Relaxed structures from a DFT study of interstitial Cl at the 1/2⟨110⟩ edge dislocation in Cu (Fm-3m)

They can include metastable forms and reference structures, such as a clean host or a free molecule. Learned potentials proposed many of the starting structures, and made any amorphous part.

The defect in the perfect supercell (ClCu288), relaxed in PBEsol with the first 34 atoms held:
289
Lattice="20.1574 0 0 10.0787 18.5157 0 0 0 8.7284" pbc="T T T"
Cu 10.079 6.172 0
Cu 17.638 12.344 0
Cu 20.157 12.344 0
Cu 8.819 8.229 0.727
Cu 11.339 8.229 0.727
Cu 18.898 14.401 0.727
Cu 10.079 4.115 1.455
Cu 15.118 10.287 1.455
Cu 25.197 10.287 1.455
Cu 8.819 6.172 2.182
Cu 18.898 12.344 2.182
Cu 21.417 12.344 2.182
Cu 7.559 8.229 2.91
Cu 10.079 8.229 2.91
Cu 12.598 8.229 2.91
Cu 20.157 14.401 2.91
Cu 23.937 10.287 3.637
Cu 10.079 6.172 4.364
Cu 17.638 12.344 4.364
Cu 20.157 12.344 4.364
Cu 8.819 8.229 5.092
Cu 11.339 8.229 5.092
Cu 18.898 14.401 5.092
Cu 10.079 4.115 5.819
Cu 15.118 10.287 5.819
Cu 25.197 10.287 5.819
Cu 8.819 6.172 6.546
Cu 18.898 12.344 6.546
Cu 21.417 12.344 6.546
Cu 7.559 8.229 7.274
Cu 10.079 8.229 7.274
Cu 12.598 8.229 7.274
Cu 20.157 14.401 7.274
Cu 23.937 10.287 8.001
Cu 5.043 6.174 0.005
Cu 7.562 6.174 0.004
Cu 12.595 6.173 0.002
Cu 7.555 12.306 0.013
Cu 10.087 12.309 0.018
Cu 12.608 12.32 0.007
Cu 27.662 18.484 0.011
Cu 18.692 2.344 0.498
Cu 3.832 2.056 0.739
Cu 6.32 2.06 0.733
Cu 8.82 2.058 0.73
Cu 11.319 2.058 0.729
Cu 13.815 2.061 0.725
Cu 16.297 2.061 0.721
Cu 1.394 2.151 0.664
Cu 6.298 8.225 0.729
Cu 13.859 8.225 0.726
Cu 16.374 8.246 0.718
Cu 23.938 8.236 0.723
Cu 18.897 8.262 0.707
Cu 21.421 8.257 0.71
Cu 8.823 14.33 0.743
Cu 26.404 14.316 0.711
Cu 11.353 14.355 0.744
Cu 13.878 14.375 0.725
Cu 16.388 14.395 0.721
Cu 21.41 14.398 0.724
Cu 23.915 14.39 0.716
Cu 20.157 4.197 1.427
Cu 17.636 10.302 1.446
Cu 20.158 10.303 1.444
Cu 22.68 10.3 1.449
Cu 27.612 16.258 1.382
Cu 12.646 16.39 1.443
Cu 15.15 16.445 1.446
Cu 25.147 16.438 1.438
Cu 17.65 16.454 1.445
Cu 20.152 16.454 1.446
Cu 22.654 16.452 1.442
Cu 5.056 4.122 1.462
Cu 7.567 4.118 1.46
Cu 12.584 4.12 1.459
Cu 15.087 4.13 1.452
Cu 2.538 4.152 1.459
Cu 17.585 4.206 1.464
Cu 7.557 10.268 1.464
Cu 10.082 10.268 1.465
Cu 12.603 10.273 1.46
Cu 10.074 16.386 1.487
Cl 19.837 0.938 1.664
Cu 3.888 0 2.181
Cu 6.34 -0.001 2.18
Cu 8.824 0 2.179
Cu 11.309 -0.001 2.178
Cu 13.777 0 2.181
Cu 16.199 0.019 2.175
Cu 3.788 6.186 2.182
Cu 6.305 6.176 2.187
Cu 11.334 6.175 2.183
Cu 13.847 6.18 2.184
Cu 16.356 6.213 2.178
Cu 18.892 6.231 2.158
Cu 21.426 6.229 2.16
Cu 8.821 12.302 2.201
Cu 11.347 12.313 2.196
Cu 13.863 12.335 2.187
Cu 16.378 12.348 2.181
Cu 23.939 12.349 2.182
Cu 26.453 12.319 2.192
Cu 11.605 18.386 2.231
Cu 28.536 18.06 2.417
Cu 2.583 2.086 2.928
Cu 5.083 2.07 2.923
Cu 7.578 2.062 2.914
Cu 10.074 2.061 2.914
Cu 12.57 2.066 2.912
Cu 15.063 2.079 2.91
Cu 17.584 2.073 2.913
Cu 5.041 8.232 2.91
Cu 15.109 8.244 2.911
Cu 17.632 8.262 2.894
Cu 20.159 8.266 2.89
Cu 22.682 8.256 2.901
Cu 10.091 14.338 2.935
Cu 27.716 14.339 2.931
Cu 12.606 14.379 2.925
Cu 15.122 14.4 2.906
Cu 17.64 14.401 2.906
Cu 22.678 14.403 2.904
Cu 25.204 14.407 2.907
Cu 20.271 2.39 3.178
Cu 3.825 4.139 3.647
Cu 6.32 4.124 3.647
Cu 8.823 4.119 3.642
Cu 11.329 4.12 3.641
Cu 13.834 4.127 3.643
Cu 16.338 4.141 3.628
Cu 18.837 4.22 3.626
Cu 6.297 10.28 3.644
Cu 8.819 10.27 3.65
Cu 11.34 10.275 3.647
Cu 13.855 10.29 3.643
Cu 16.375 10.297 3.633
Cu 18.897 10.305 3.626
Cu 21.419 10.301 3.63
Cu 13.873 16.455 3.632
Cu 16.39 16.458 3.629
Cu 18.902 16.457 3.629
Cu 21.416 16.457 3.626
Cu 23.939 16.461 3.624
Cu 26.489 16.479 3.616
Cu 21.514 4.269 3.655
Cu 11.347 16.426 3.677
Cu 29.008 16.284 3.779
Cu 17.613 6.224 4.348
Cu 20.158 6.231 4.339
Cu 2.574 0.003 4.391
Cu 5.08 0.001 4.369
Cu 7.576 0 4.364
Cu 10.073 -0.001 4.361
Cu 12.569 0.001 4.363
Cu 15.064 0.008 4.375
Cu 5.058 6.184 4.372
Cu 7.567 6.176 4.367
Cu 12.589 6.177 4.369
Cu 15.102 6.185 4.368
Cu 22.714 6.235 4.372
Cu 7.558 12.316 4.384
Cu 10.082 12.315 4.387
Cu 12.599 12.336 4.378
Cu 15.12 12.345 4.365
Cu 22.677 12.348 4.36
Cu 25.197 12.346 4.365
Cu 30.221 18.5 4.39
Cu 17.547 0.024 4.496
Cu 3.827 2.069 5.102
Cu 6.325 2.063 5.1
Cu 8.822 2.059 5.096
Cu 11.323 2.061 5.094
Cu 13.819 2.067 5.093
Cu 16.318 2.081 5.073
Cu 18.861 2.073 5.108
Cu 6.305 8.23 5.095
Cu 13.853 8.232 5.093
Cu 16.369 8.247 5.087
Cu 23.949 8.249 5.095
Cu 18.894 8.267 5.069
Cu 21.42 8.258 5.081
Cu 11.34 14.385 5.119
Cu 13.866 14.395 5.091
Cu 16.385 14.399 5.085
Cu 21.415 14.399 5.085
Cu 23.934 14.4 5.08
Cu 26.459 14.401 5.091
Cu 1.336 2.065 5.154
Cu 8.821 14.327 5.162
Cu 2.557 4.14 5.826
Cu 5.062 4.124 5.832
Cu 7.569 4.12 5.828
Cu 12.585 4.122 5.827
Cu 15.098 4.127 5.822
Cu 17.61 4.145 5.785
Cu 20.165 4.128 5.752
Cu 7.559 10.275 5.83
Cu 10.08 10.272 5.83
Cu 12.6 10.28 5.826
Cu 17.636 10.3 5.81
Cu 20.157 10.302 5.81
Cu 22.678 10.296 5.815
Cu 12.63 16.438 5.827
Cu 15.138 16.453 5.809
Cu 17.647 16.456 5.809
Cu 20.157 16.455 5.809
Cu 22.669 16.453 5.802
Cu 25.188 16.456 5.796
Cu 10.095 16.443 5.883
Cu 27.701 16.433 5.862
Cu 6.325 -0.002 6.543
Cu 11.334 6.175 6.549
Cu 16.373 6.183 6.54
Cu 18.897 6.22 6.491
Cu 21.418 6.184 6.519
Cu 13.865 12.334 6.548
Cu 16.382 12.344 6.543
Cu 23.931 12.342 6.539
Cu 11.398 18.503 6.499
Cu 13.905 18.51 6.545
Cu 18.904 18.514 6.543
Cu 21.402 18.513 6.541
Cu 23.899 18.513 6.542
Cu 28.945 18.511 6.549
Cu 3.794 6.185 6.553
Cu 6.308 6.176 6.554
Cu 13.85 6.177 6.55
Cu 8.819 12.306 6.579
Cu 11.342 12.324 6.56
Cu 26.453 12.337 6.552
Cu 26.392 18.505 6.584
Cu 17.559 2.052 7.191
Cu 20.162 2.072 7.242
Cu 20.159 8.252 7.25
Cu 2.568 2.057 7.272
Cu 5.068 2.06 7.281
Cu 7.571 2.06 7.28
Cu 10.073 2.06 7.276
Cu 12.572 2.059 7.274
Cu 15.069 2.062 7.266
Cu 5.042 8.231 7.277
Cu 15.117 8.23 7.271
Cu 17.637 8.249 7.255
Cu 22.678 8.236 7.263
Cu 10.086 14.364 7.305
Cu 12.619 14.37 7.279
Cu 15.133 14.392 7.266
Cu 17.645 14.397 7.268
Cu 22.667 14.397 7.263
Cu 25.178 14.389 7.258
Cu 27.704 14.371 7.301
Cu 18.904 4.232 7.89
Cu 3.794 4.121 8.01
Cu 6.31 4.119 8.011
Cu 8.823 4.117 8.006
Cu 11.334 4.117 8.004
Cu 13.849 4.118 8.004
Cu 16.378 4.117 7.996
Cu 21.415 4.143 7.965
Cu 6.298 10.275 8.004
Cu 8.82 10.266 8.014
Cu 11.342 10.273 8.008
Cu 13.863 10.279 8.002
Cu 16.38 10.29 7.994
Cu 18.899 10.299 7.989
Cu 21.419 10.295 7.991
Cu 11.392 16.385 8.013
Cu 13.898 16.439 7.994
Cu 23.912 16.449 7.98
Cu 26.411 16.431 7.988
Cu 28.956 16.406 8.026
Cu 16.399 16.451 7.99
Cu 18.903 16.454 7.991
Cu 21.408 16.453 7.989
Cu 10.167 18.372 8.514
Cu 15.117 6.173 8.725
Cu 17.634 6.213 8.705
Cu 20.162 6.223 8.696
Cu 22.679 6.186 8.714
Cu 15.125 12.335 8.726
Cu 22.67 12.345 8.724
Cu 25.178 12.316 8.719
Cu 12.664 18.497 8.71
Cu 15.162 18.508 8.72
Cu 17.655 18.513 8.724
Cu 20.151 18.513 8.723
Cu 22.647 18.511 8.72
Cu 25.137 18.507 8.724

The defect in the perfect supercell (ClCu288), relaxed in PBEsol with the first 40 atoms held:
289
Lattice="20.1574 0 0 10.0787 18.5157 0 0 0 8.7284" pbc="T T T"
Cu 7.559 6.172 0
Cu 10.079 6.172 0
Cu 12.598 6.172 0
Cu 20.157 12.344 0
Cu 13.858 8.229 0.727
Cu 10.079 4.115 1.455
Cu 17.638 10.287 1.455
Cu 20.157 10.287 1.455
Cu 22.677 10.287 1.455
Cu 8.819 6.172 2.182
Cu 11.339 6.172 2.182
Cu 18.898 12.344 2.182
Cu 21.417 12.344 2.182
Cu 10.079 2.057 2.91
Cu 5.039 8.229 2.91
Cu 15.118 8.229 2.91
Cu 20.157 14.401 2.91
Cu 8.819 4.115 3.637
Cu 18.898 10.287 3.637
Cu 21.417 10.287 3.637
Cu 7.559 6.172 4.364
Cu 10.079 6.172 4.364
Cu 12.598 6.172 4.364
Cu 20.157 12.344 4.364
Cu 13.858 8.229 5.092
Cu 10.079 4.115 5.819
Cu 17.638 10.287 5.819
Cu 20.157 10.287 5.819
Cu 22.677 10.287 5.819
Cu 8.819 6.172 6.546
Cu 11.339 6.172 6.546
Cu 18.898 12.344 6.546
Cu 21.417 12.344 6.546
Cu 10.079 2.057 7.274
Cu 5.039 8.229 7.274
Cu 15.118 8.229 7.274
Cu 20.157 14.401 7.274
Cu 8.819 4.115 8.001
Cu 18.898 10.287 8.001
Cu 21.417 10.287 8.001
Cu 2.568 0 0
Cu 5.068 0.003 0.009
Cu 7.571 0.003 0.008
Cu 10.074 0.003 0.004
Cu 12.573 0.003 0.002
Cu 5.042 6.172 0.002
Cu 7.548 12.314 0.029
Cu 10.087 12.307 0.032
Cu 12.619 12.315 0.006
Cu 18.904 2.174 0.618
Cu 1.258 2.086 0.692
Cu 3.794 2.063 0.737
Cu 6.31 2.062 0.738
Cu 8.823 2.06 0.734
Cu 11.334 2.06 0.732
Cu 13.85 2.062 0.731
Cu 16.377 2.06 0.724
Cu 6.296 8.217 0.73
Cu 8.82 8.209 0.741
Cu 11.341 8.217 0.734
Cu 16.379 8.233 0.721
Cu 18.898 8.242 0.715
Cu 21.418 8.238 0.717
Cu 23.931 8.22 0.72
Cu 11.392 14.33 0.741
Cu 13.899 14.382 0.723
Cu 16.4 14.394 0.719
Cu 18.904 14.398 0.723
Cu 21.409 14.396 0.72
Cu 23.913 14.392 0.709
Cu 26.412 14.373 0.716
Cu 8.8 14.35 0.754
Cu 10.165 16.318 1.245
Cu 2.522 4.128 1.441
Cu 17.634 4.156 1.432
Cu 20.162 4.166 1.423
Cu 25.178 10.255 1.445
Cu 12.664 16.441 1.438
Cu 15.163 16.451 1.448
Cu 22.648 16.454 1.45
Cu 5.043 4.116 1.46
Cu 7.562 4.117 1.459
Cu 12.595 4.116 1.457
Cu 15.117 4.117 1.451
Cu 7.555 10.248 1.468
Cu 10.087 10.252 1.473
Cu 12.607 10.266 1.462
Cu 15.126 10.279 1.453
Cu 27.662 16.427 1.467
Cu 17.656 16.456 1.453
Cu 20.152 16.456 1.452
Cu 25.138 16.45 1.452
Cu 18.697 0.283 1.955
Cu 1.392 0.093 2.121
Cu 3.832 -0.001 2.196
Cu 6.32 0.003 2.19
Cu 8.82 0.001 2.186
Cu 11.32 0.001 2.186
Cu 13.816 0.004 2.182
Cu 16.299 0.005 2.177
Cu 3.78 6.177 2.178
Cu 6.298 6.167 2.183
Cu 13.859 6.17 2.18
Cu 16.375 6.188 2.173
Cu 18.898 6.205 2.162
Cu 21.422 6.2 2.164
Cu 8.824 12.272 2.199
Cu 11.353 12.299 2.2
Cu 13.879 12.318 2.18
Cu 16.389 12.339 2.177
Cu 23.918 12.334 2.174
Cu 26.405 12.257 2.167
Cu 27.612 14.198 2.837
Cu 2.538 2.095 2.915
Cu 5.056 2.065 2.918
Cu 7.567 2.061 2.916
Cu 12.584 2.063 2.915
Cu 15.088 2.073 2.908
Cu 17.587 2.147 2.919
Cu 20.158 2.14 2.883
Cu 7.557 8.21 2.919
Cu 10.081 8.211 2.919
Cu 12.602 8.217 2.913
Cu 17.636 8.245 2.9
Cu 20.159 8.246 2.899
Cu 22.681 8.243 2.903
Cu 10.075 14.328 2.943
Cu 12.647 14.332 2.899
Cu 15.152 14.389 2.902
Cu 17.652 14.397 2.904
Cu 22.657 14.397 2.902
Cu 25.148 14.382 2.895
Cl 9.76 17.395 3.129
Cu 3.788 4.13 3.637
Cu 6.305 4.119 3.642
Cu 11.334 4.117 3.638
Cu 13.847 4.123 3.639
Cu 16.357 4.154 3.633
Cu 18.892 4.174 3.613
Cu 21.427 4.174 3.615
Cu 6.296 10.261 3.648
Cu 13.863 10.277 3.642
Cu 16.378 10.291 3.636
Cu 23.94 10.295 3.639
Cu 13.968 16.459 3.638
Cu 16.42 16.458 3.637
Cu 18.903 16.459 3.637
Cu 21.389 16.46 3.637
Cu 23.857 16.46 3.639
Cu 26.278 16.479 3.632
Cu 8.821 10.245 3.656
Cu 11.347 10.257 3.651
Cu 11.607 16.328 3.686
Cu 28.533 16 3.871
Cu 17.632 6.205 4.349
Cu 20.159 6.209 4.345
Cu 2.583 0.029 4.384
Cu 5.083 0.013 4.379
Cu 7.578 0.006 4.371
Cu 10.075 0.004 4.371
Cu 12.571 0.009 4.368
Cu 15.064 0.023 4.367
Cu 17.585 0.017 4.369
Cu 5.041 6.177 4.366
Cu 15.11 6.185 4.365
Cu 22.684 6.202 4.356
Cu 7.559 12.281 4.388
Cu 10.092 12.281 4.39
Cu 12.607 12.322 4.381
Cu 15.123 12.343 4.362
Cu 17.641 12.344 4.362
Cu 22.678 12.346 4.363
Cu 25.206 12.352 4.364
Cu 20.271 0.338 4.636
Cu 3.825 2.083 5.102
Cu 6.32 2.067 5.102
Cu 8.823 2.062 5.097
Cu 11.33 2.063 5.096
Cu 13.834 2.071 5.099
Cu 16.339 2.084 5.084
Cu 1.358 2.214 5.112
Cu 18.836 2.165 5.082
Cu 6.299 8.223 5.1
Cu 8.819 8.213 5.104
Cu 11.341 8.218 5.101
Cu 16.376 8.24 5.088
Cu 18.898 8.248 5.081
Cu 21.419 8.245 5.084
Cu 23.942 8.242 5.089
Cu 11.348 14.368 5.133
Cu 13.874 14.398 5.089
Cu 16.391 14.401 5.086
Cu 18.904 14.4 5.089
Cu 21.417 14.4 5.087
Cu 23.94 14.404 5.083
Cu 26.491 14.423 5.072
Cu 8.852 14.227 5.236
Cu 5.058 4.128 5.827
Cu 7.567 4.119 5.822
Cu 12.589 4.12 5.824
Cu 15.102 4.128 5.823
Cu 2.557 4.18 5.827
Cu 17.613 4.168 5.803
Cu 20.158 4.174 5.794
Cu 7.559 10.26 5.84
Cu 10.083 10.258 5.842
Cu 12.6 10.278 5.832
Cu 15.12 10.287 5.819
Cu 25.199 10.292 5.823
Cu 10.065 16.443 5.847
Cu 12.653 16.461 5.847
Cu 15.159 16.46 5.825
Cu 17.656 16.459 5.822
Cu 20.153 16.457 5.82
Cu 22.649 16.46 5.821
Cu 25.144 16.467 5.832
Cu 27.627 16.483 5.952
Cu 13.821 0.01 6.549
Cu 16.319 0.024 6.53
Cu 3.792 6.195 6.548
Cu 6.305 6.173 6.549
Cu 13.853 6.175 6.548
Cu 16.368 6.19 6.542
Cu 18.893 6.21 6.524
Cu 21.419 6.2 6.535
Cu 13.867 12.338 6.547
Cu 16.385 12.342 6.541
Cu 23.935 12.343 6.537
Cu 26.461 12.345 6.548
Cu 1.337 0.008 6.61
Cu 3.827 0.012 6.558
Cu 6.325 0.006 6.557
Cu 8.823 0.002 6.553
Cu 11.323 0.004 6.551
Cu 18.861 0.016 6.565
Cu 8.822 12.27 6.618
Cu 11.341 12.328 6.575
Cu 17.61 2.088 7.241
Cu 20.165 2.071 7.207
Cu 2.558 2.083 7.282
Cu 5.062 2.067 7.287
Cu 7.569 2.063 7.284
Cu 12.585 2.065 7.282
Cu 15.098 2.07 7.278
Cu 7.559 8.218 7.285
Cu 10.08 8.215 7.284
Cu 12.601 8.223 7.278
Cu 17.636 8.243 7.265
Cu 20.157 8.245 7.264
Cu 22.676 8.238 7.268
Cu 10.096 14.385 7.339
Cu 12.63 14.381 7.284
Cu 15.139 14.396 7.266
Cu 17.648 14.399 7.268
Cu 22.67 14.396 7.261
Cu 25.189 14.398 7.254
Cu 27.703 14.377 7.318
Cu 18.897 4.162 7.946
Cu 3.794 4.127 8.008
Cu 6.308 4.119 8.009
Cu 11.333 4.118 8.004
Cu 13.85 4.12 8.005
Cu 16.372 4.126 7.996
Cu 21.418 4.126 7.974
Cu 8.82 10.249 8.034
Cu 6.297 10.279 8.008
Cu 11.343 10.267 8.015
Cu 13.866 10.279 8.002
Cu 16.382 10.287 7.998
Cu 23.931 10.283 7.996
Cu 11.398 16.446 7.956
Cu 26.393 16.448 8.041
Cu 13.906 16.453 8.001
Cu 16.404 16.457 8.001
Cu 18.904 16.458 8.001
Cu 21.404 16.457 7.999
Cu 23.901 16.456 8
Cu 28.946 16.454 8.006
Cu 27.639 18.511 8.648
Cu 15.07 0.006 8.722
Cu 20.163 0.015 8.698
Cu 15.116 6.175 8.726
Cu 17.637 6.192 8.71
Cu 20.158 6.195 8.705
Cu 22.676 6.175 8.716
Cu 15.134 12.335 8.722
Cu 17.646 12.34 8.724
Cu 22.668 12.338 8.721
Cu 25.179 12.331 8.714

The defect in the perfect supercell (ClCu288), relaxed in PBEsol with the first 42 atoms held:
289
Lattice="20.1574 0 0 10.0787 18.5157 0 0 0 8.7284" pbc="T T T"
Cu 10.079 0 0
Cu 10.079 6.172 0
Cu 15.118 12.344 0
Cu 25.197 12.344 0
Cu 8.819 8.229 0.727
Cu 11.339 8.229 0.727
Cu 18.898 14.401 0.727
Cu 21.417 14.401 0.727
Cu 10.079 4.115 1.455
Cu 7.559 10.287 1.455
Cu 10.079 10.287 1.455
Cu 12.598 10.287 1.455
Cu 20.157 16.458 1.455
Cu 16.378 12.344 2.182
Cu 23.937 12.344 2.182
Cu 10.079 8.229 2.91
Cu 17.638 14.401 2.91
Cu 20.157 14.401 2.91
Cu 22.677 14.401 2.91
Cu 8.819 10.287 3.637
Cu 11.339 10.287 3.637
Cu 10.079 0 4.364
Cu 10.079 6.172 4.364
Cu 15.118 12.344 4.364
Cu 25.197 12.344 4.364
Cu 8.819 8.229 5.092
Cu 11.339 8.229 5.092
Cu 18.898 14.401 5.092
Cu 21.417 14.401 5.092
Cu 10.079 4.115 5.819
Cu 7.559 10.287 5.819
Cu 10.079 10.287 5.819
Cu 12.598 10.287 5.819
Cu 20.157 16.458 5.819
Cu 16.378 12.344 6.546
Cu 23.937 12.344 6.546
Cu 10.079 8.229 7.274
Cu 17.638 14.401 7.274
Cu 20.157 14.401 7.274
Cu 22.677 14.401 7.274
Cu 8.819 10.287 8.001
Cu 11.339 10.287 8.001
Cu 5.045 6.179 0.005
Cu 7.563 6.177 0.004
Cu 12.592 6.176 0.003
Cu 15.111 6.178 0.005
Cu 17.646 6.183 0.001
Cu 22.667 6.184 0
Cu 7.558 12.33 0.008
Cu 10.078 12.323 0.015
Cu 12.6 12.331 0.007
Cu 10.082 18.436 0.031
Cu 1.679 1.84 0.547
Cu 18.469 1.828 0.534
Cu 3.967 2.06 0.735
Cu 6.38 2.059 0.726
Cu 8.839 2.059 0.727
Cu 11.315 2.059 0.728
Cu 13.775 2.058 0.725
Cu 16.186 2.058 0.732
Cu 6.302 8.232 0.731
Cu 13.855 8.232 0.73
Cu 16.377 8.236 0.726
Cu 23.937 8.236 0.727
Cu 18.89 8.298 0.709
Cu 21.424 8.298 0.708
Cu 13.864 14.38 0.738
Cu 16.378 14.402 0.731
Cu 23.938 14.403 0.731
Cu 26.452 14.379 0.738
Cu 8.818 14.368 0.753
Cu 11.34 14.368 0.754
Cu 20.16 4.685 1.438
Cu 17.631 10.315 1.447
Cu 20.157 10.329 1.442
Cu 22.682 10.314 1.447
Cl 20.144 2.619 1.471
Cu 2.571 4.145 1.453
Cu 5.085 4.134 1.466
Cu 7.581 4.125 1.462
Cu 12.577 4.124 1.464
Cu 15.071 4.133 1.464
Cu 17.584 4.143 1.453
Cu 15.116 10.287 1.455
Cu 25.197 10.287 1.455
Cu 10.079 16.419 1.495
Cu 12.612 16.408 1.483
Cu 27.705 16.407 1.485
Cu 15.122 16.458 1.456
Cu 17.642 16.457 1.452
Cu 22.674 16.457 1.452
Cu 25.195 16.457 1.456
Cu 3.792 0.001 2.185
Cu 6.313 0.001 2.174
Cu 8.826 -0.002 2.179
Cu 11.334 -0.002 2.179
Cu 13.848 0.001 2.174
Cu 16.37 0.001 2.184
Cu 3.819 6.196 2.189
Cu 6.317 6.182 2.189
Cu 8.825 6.177 2.185
Cu 11.332 6.177 2.186
Cu 13.838 6.181 2.19
Cu 16.336 6.194 2.19
Cu 18.795 6.343 2.225
Cu 21.518 6.345 2.225
Cu 8.818 12.33 2.195
Cu 11.34 12.33 2.195
Cu 13.86 12.337 2.189
Cu 26.454 12.336 2.189
Cu 18.896 12.362 2.176
Cu 21.419 12.362 2.176
Cu 11.365 18.445 2.23
Cu 28.954 18.444 2.233
Cu 2.575 2.049 2.942
Cu 17.587 2.046 2.939
Cu 5.094 2.063 2.916
Cu 7.586 2.061 2.912
Cu 10.079 2.059 2.911
Cu 12.573 2.059 2.911
Cu 15.066 2.062 2.914
Cu 5.059 8.24 2.916
Cu 7.568 8.233 2.912
Cu 12.59 8.232 2.912
Cu 15.098 8.24 2.916
Cu 17.595 8.304 2.921
Cu 20.157 8.302 2.9
Cu 22.72 8.304 2.921
Cu 10.079 14.374 2.936
Cu 12.603 14.381 2.93
Cu 15.118 14.402 2.914
Cu 25.197 14.401 2.914
Cu 27.713 14.38 2.93
Cu 20.167 1.847 3.398
Cu 3.799 4.123 3.631
Cu 6.317 4.123 3.647
Cu 8.825 4.119 3.643
Cu 11.332 4.119 3.642
Cu 13.84 4.122 3.646
Cu 16.358 4.12 3.63
Cu 6.305 10.287 3.641
Cu 13.851 10.287 3.641
Cu 16.36 10.31 3.645
Cu 18.891 10.322 3.627
Cu 21.423 10.321 3.628
Cu 23.954 10.31 3.644
Cu 16.385 16.456 3.631
Cu 18.902 16.456 3.633
Cu 21.414 16.455 3.632
Cu 23.932 16.455 3.63
Cu 26.455 16.459 3.65
Cu 18.872 4.149 3.665
Cu 21.443 4.149 3.666
Cu 11.345 16.412 3.679
Cu 28.97 16.412 3.679
Cu 13.859 16.46 3.651
Cu 20.156 6.188 4.329
Cu 2.519 0.001 4.396
Cu 5.057 6.178 4.375
Cu 7.568 6.177 4.371
Cu 12.589 6.176 4.37
Cu 15.099 6.177 4.375
Cu 17.602 6.198 4.371
Cu 22.712 6.199 4.371
Cu 7.558 12.337 4.374
Cu 10.078 12.331 4.377
Cu 12.6 12.337 4.375
Cu 17.636 12.353 4.364
Cu 20.157 12.362 4.356
Cu 22.678 12.353 4.363
Cu 15.137 18.508 4.352
Cu 17.651 18.51 4.355
Cu 22.666 18.509 4.353
Cu 25.179 18.507 4.352
Cu 27.719 18.514 4.394
Cu 10.079 18.365 4.519
Cu 3.852 2.058 5.074
Cu 6.338 2.056 5.086
Cu 8.831 2.057 5.09
Cu 11.327 2.057 5.088
Cu 13.82 2.054 5.084
Cu 16.307 2.055 5.068
Cu 6.308 8.233 5.099
Cu 13.85 8.232 5.098
Cu 16.362 8.241 5.1
Cu 18.891 8.248 5.062
Cu 21.422 8.245 5.062
Cu 23.953 8.241 5.101
Cu 8.818 14.377 5.117
Cu 11.341 14.376 5.118
Cu 13.86 14.398 5.103
Cu 16.382 14.398 5.089
Cu 23.933 14.397 5.088
Cu 26.456 14.398 5.101
Cu 1.357 2.061 5.238
Cu 18.805 2.058 5.232
Cu 2.562 4.138 5.816
Cu 5.061 4.119 5.824
Cu 7.57 4.119 5.826
Cu 12.587 4.118 5.824
Cu 15.095 4.117 5.823
Cu 17.596 4.136 5.814
Cu 20.157 4.104 5.815
Cu 15.114 10.288 5.823
Cu 17.635 10.292 5.812
Cu 20.157 10.316 5.79
Cu 22.677 10.29 5.812
Cu 25.2 10.289 5.824
Cu 15.137 16.445 5.811
Cu 25.178 16.443 5.81
Cu 27.714 16.449 5.845
Cu 12.602 16.451 5.845
Cu 17.65 16.451 5.811
Cu 22.666 16.451 5.81
Cu 10.08 16.396 5.897
Cu 8.822 6.174 6.55
Cu 11.334 6.173 6.548
Cu 18.891 6.188 6.5
Cu 21.424 6.19 6.501
Cu 13.86 12.334 6.549
Cu 26.455 12.335 6.549
Cu 18.897 12.354 6.537
Cu 21.418 12.354 6.538
Cu 13.91 18.49 6.53
Cu 16.41 18.503 6.531
Cu 18.909 18.511 6.54
Cu 21.408 18.509 6.539
Cu 23.905 18.502 6.53
Cu 26.405 18.487 6.529
Cu 3.792 6.18 6.558
Cu 6.307 6.176 6.555
Cu 13.849 6.175 6.554
Cu 16.366 6.179 6.557
Cu 8.818 12.327 6.556
Cu 11.339 12.327 6.556
Cu 11.366 18.496 6.631
Cu 28.951 18.496 6.632
Cu 17.477 2.05 7.209
Cu 2.675 2.053 7.218
Cu 20.158 8.3 7.212
Cu 15.033 2.048 7.258
Cu 20.159 2.029 7.303
Cu 5.121 2.051 7.261
Cu 7.593 2.055 7.269
Cu 10.079 2.057 7.271
Cu 12.563 2.055 7.266
Cu 5.043 8.233 7.28
Cu 7.563 8.232 7.277
Cu 12.595 8.231 7.277
Cu 15.115 8.23 7.279
Cu 17.642 8.235 7.265
Cu 22.673 8.235 7.266
Cu 10.08 14.357 7.306
Cu 12.604 14.373 7.284
Cu 15.132 14.379 7.27
Cu 25.183 14.377 7.269
Cu 27.714 14.373 7.285
Cu 3.807 4.119 8.012
Cu 6.317 4.119 8.009
Cu 8.824 4.118 8.005
Cu 11.331 4.117 8.004
Cu 13.838 4.118 8.007
Cu 16.349 4.118 8.011
Cu 18.865 4.135 7.96
Cu 21.446 4.137 7.962
Cu 6.298 10.284 8.004
Cu 13.859 10.283 8.003
Cu 16.378 10.289 7.998
Cu 18.895 10.317 7.983
Cu 21.42 10.317 7.984
Cu 23.936 10.288 7.998
Cu 11.35 16.396 8.036
Cu 13.904 16.394 7.989
Cu 16.4 16.447 7.994
Cu 23.916 16.445 7.994
Cu 26.409 16.389 7.988
Cu 28.968 16.396 8.036
Cu 18.905 16.454 7.998
Cu 21.41 16.453 7.998
Cu 20.158 6.341 8.601
Cu 17.635 12.355 8.723
Cu 20.158 12.361 8.719
Cu 22.68 12.354 8.724
Cu 27.601 18.341 8.706
Cu 12.713 18.353 8.708
Cu 15.178 18.495 8.714
Cu 17.663 18.508 8.721
Cu 22.651 18.508 8.72
Cu 25.138 18.493 8.713
